Crystal record: Li4CuNF2 (Immm)

This crystal was derived from Li4CuNCl2 (Immm; itself a constructed crystal) by replacing Cl by F.

Our DFT code relaxed the cell in HSE06, with our DFT code's soft PAW datasets, plane waves to 420 eV, Gaussian smearing of 0.02 eV. That geometry also served for PBEsol+SOC (GPAW). A copy was also relaxed with r2SCAN (our DFT code).

Computing times, on virtual CPUs of a shared AMD EPYC server
Method | k-points | One run
HSE06 (our DFT code) | 8×8×8 | 1.7 min on 4 CPUs
r2SCAN (our DFT code) | 8×8×8 | 55 s on 1 CPU
PBEsol+SOC (GPAW) | 8×8×8 | not given
DD-PBE0 (our DFT code) | 4×4×4 | 38 s on 1 CPU
One run is the wall time to compute the 8-atom cell from scratch, at fixed geometry with those k-points, plus any analysis of its bands, orbitals and charges, which differs between methods. One run of DD-PBE0 (our DFT code) leaves out the run for its permittivity.

A machine-learned potential finds that this structure, once disturbed, distorts and gains at least 74 meV per atom.

The crystal is orthorhombic (Immm). Its primitive cell in POSCAR format:
Li4CuNF2
1.0
-3.5332 0 0
0 5.02 0
1.7666 -2.51 -5.3659
Li N F Cu
4 1 2 1
Direct
0.6471 0.9089 0.2943
0.3529 0.0911 0.7057
0.6471 0.3853 0.2943
0.3529 0.6147 0.7057
0.5 0 0
0.2115 0.7115 0.4231
0.7885 0.2885 0.5769
0 0 0

Li has 3 F at 1.93 to 2.31 and 1 N at 1.98 Å.

Property | HSE06 | r2SCAN | PBEsol+SOC
Band gap (eV) | 1.81 | 0.79 | 0.46
Formation energy (eV/atom) | −1.518 | −1.583 | n/a
Volume per atom (Å³) | 11.90 | 11.75 | n/a
Harmonic-mean electron mass (m_e) | n/a | 0.594 | n/a
Harmonic-mean hole mass (m_e) | n/a | 0.95 | n/a
Highest TO phonon at Γ (cm⁻¹) | 921 | 941 | n/a

In HSE06 the gap is indirect. The hybrid DD-PBE0 in our DFT code disagrees on the band gap, giving 2.51 eV.

At 0 K, HSE06 finds it unstable, with imaginary vibration at the zone centre (down to 160i cm⁻¹).